Relaxed surfaces of VPt8 (I4/mmm)

Miller indices refer to the conventional cell with roughly a = 8.3 Å, c = 3.9 Å. A slab's termination, or an adsorbate's site, needn't be the most stable one. Unless it was free, the lattice is the bulk crystal's, which may come from another functional.

A (301) slab with O added as an adsorbate (1 O, 32 Pt and 4 V atoms), relaxed in RPBE with the first 18 atoms held:
37
Lattice="8.3954 0 0 4.1608 7.2918 0 0 0 21.5078" pbc="T T F"
Pt 5.486 1.589 6.018
Pt 4.099 3.978 6.018
Pt 8.386 1.555 6.066
Pt 6.941 4.031 6.088
Pt 9.758 3.995 6.091
Pt 5.507 6.513 6.066
Pt 8.306 6.496 6.091
Pt 11.153 6.477 6.089
V 2.798 1.625 6.256
Pt 2.72 0.009 8.297
Pt 1.356 2.358 8.297
Pt 4.165 2.419 8.311
V 12.541 7.283 8.321
Pt 7 2.383 8.378
Pt 5.539 4.899 8.378
Pt 8.379 4.866 8.441
Pt 11.166 4.916 8.408
Pt 9.804 7.262 8.408
Pt 1.398 0.812 10.562
Pt 4.238 0.781 10.625
Pt 7.01 0.773 10.592
Pt 2.778 3.294 10.625
Pt 4.145 5.706 10.592
Pt 5.629 3.269 10.687
Pt 8.411 3.327 10.702
Pt 7.058 5.657 10.702
V 9.752 5.663 10.68
Pt 2.837 1.648 12.907
Pt 8.419 1.679 12.899
Pt 9.802 4.127 12.923
Pt 5.63 6.481 12.899
Pt 8.442 6.469 12.923
Pt 11.188 6.498 12.89
Pt 5.671 1.691 12.958
Pt 4.279 4.089 12.958
V 7.011 4.072 13.329
O 7.04 4.089 14.912

A (301) slab (32 Pt and 4 V atoms), relaxed in RPBE with the first 18 atoms held:
36
Lattice="8.3954 0 0 4.1608 7.2918 0 0 0 21.5078" pbc="T T F"
Pt 5.486 1.589 6.018
Pt 4.099 3.978 6.018
Pt 8.386 1.555 6.066
Pt 6.941 4.031 6.088
Pt 9.758 3.995 6.091
Pt 5.507 6.513 6.066
Pt 8.306 6.496 6.091
Pt 11.153 6.477 6.089
V 2.798 1.625 6.256
Pt 2.72 0.009 8.297
Pt 1.356 2.358 8.297
Pt 4.165 2.419 8.311
V 12.541 7.283 8.321
Pt 7 2.383 8.378
Pt 5.539 4.899 8.378
Pt 8.379 4.866 8.441
Pt 11.166 4.916 8.408
Pt 9.804 7.262 8.408
Pt 1.404 0.815 10.572
Pt 4.249 0.784 10.634
Pt 7.014 0.767 10.606
Pt 2.787 3.302 10.634
Pt 4.143 5.712 10.606
Pt 5.623 3.265 10.696
Pt 8.43 3.328 10.716
Pt 7.069 5.673 10.716
V 9.801 5.692 10.703
V 6.988 4.058 12.752
Pt 2.85 1.655 12.925
Pt 8.43 1.694 12.926
Pt 5.649 6.482 12.926
Pt 11.198 6.503 12.925
Pt 5.694 1.71 12.996
Pt 4.308 4.098 12.996
Pt 9.802 4.132 12.952
Pt 8.447 6.465 12.952

A (301) slab with CO added as an adsorbate (1 C, 1 O, 32 Pt and 4 V atoms), relaxed in RPBE with the first 18 atoms held:
38
Lattice="8.3954 0 0 4.1608 7.2918 0 0 0 21.5078" pbc="T T F"
Pt 5.486 1.589 6.018
Pt 4.099 3.978 6.018
Pt 8.386 1.555 6.066
Pt 6.941 4.031 6.088
Pt 9.758 3.995 6.091
Pt 5.507 6.513 6.066
Pt 8.306 6.496 6.091
Pt 11.153 6.477 6.089
V 2.798 1.625 6.256
Pt 2.72 0.009 8.297
Pt 1.356 2.358 8.297
Pt 4.165 2.419 8.311
V 12.541 7.283 8.321
Pt 7 2.383 8.378
Pt 5.539 4.899 8.378
Pt 8.379 4.866 8.441
Pt 11.166 4.916 8.408
Pt 9.804 7.262 8.408
Pt 1.416 0.795 10.597
Pt 4.245 0.778 10.626
Pt 7.026 0.772 10.599
Pt 2.783 3.303 10.617
Pt 4.164 5.721 10.615
Pt 5.624 3.255 10.69
Pt 8.439 3.359 10.694
V 9.798 5.707 10.698
Pt 7.007 5.676 10.772
V 7.034 3.975 12.749
Pt 2.874 1.699 12.913
Pt 8.415 1.734 12.905
Pt 8.487 6.477 12.926
Pt 11.193 6.501 12.908
Pt 5.692 1.712 13.001
Pt 4.297 4.082 12.976
Pt 9.808 4.132 12.961
Pt 5.68 6.497 13.123
C 5.586 6.581 14.98
O 5.55 6.616 16.135

A (301) slab with CO added as an adsorbate (1 C, 1 O, 32 Pt and 4 V atoms), relaxed in RPBE with the first 18 atoms held:
38
Lattice="8.3954 0 0 4.1608 7.2918 0 0 0 21.5078" pbc="T T F"
Pt 5.486 1.589 6.018
Pt 4.099 3.978 6.018
Pt 8.386 1.555 6.066
Pt 6.941 4.031 6.088
Pt 9.758 3.995 6.091
Pt 5.507 6.513 6.066
Pt 8.306 6.496 6.091
Pt 11.153 6.477 6.089
V 2.798 1.625 6.256
Pt 2.72 0.009 8.297
Pt 1.356 2.358 8.297
Pt 4.165 2.419 8.311
V 12.541 7.283 8.321
Pt 7 2.383 8.378
Pt 5.539 4.899 8.378
Pt 8.379 4.866 8.441
Pt 11.166 4.916 8.408
Pt 9.804 7.262 8.408
Pt 1.405 0.816 10.586
Pt 4.238 0.79 10.632
Pt 6.996 0.767 10.619
Pt 2.787 3.29 10.632
Pt 4.134 5.697 10.619
Pt 5.616 3.262 10.723
Pt 8.423 3.315 10.699
Pt 7.054 5.672 10.699
V 9.79 5.686 10.69
V 7.056 4.098 12.75
Pt 8.407 1.682 12.922
Pt 9.761 4.127 12.944
Pt 8.422 6.433 12.944
Pt 5.628 6.468 12.922
Pt 11.186 6.496 12.933
Pt 2.817 1.636 13.006
Pt 5.694 1.685 13.112
Pt 4.286 4.111 13.112
C 4.2 2.439 14.41
O 4.148 2.409 15.601
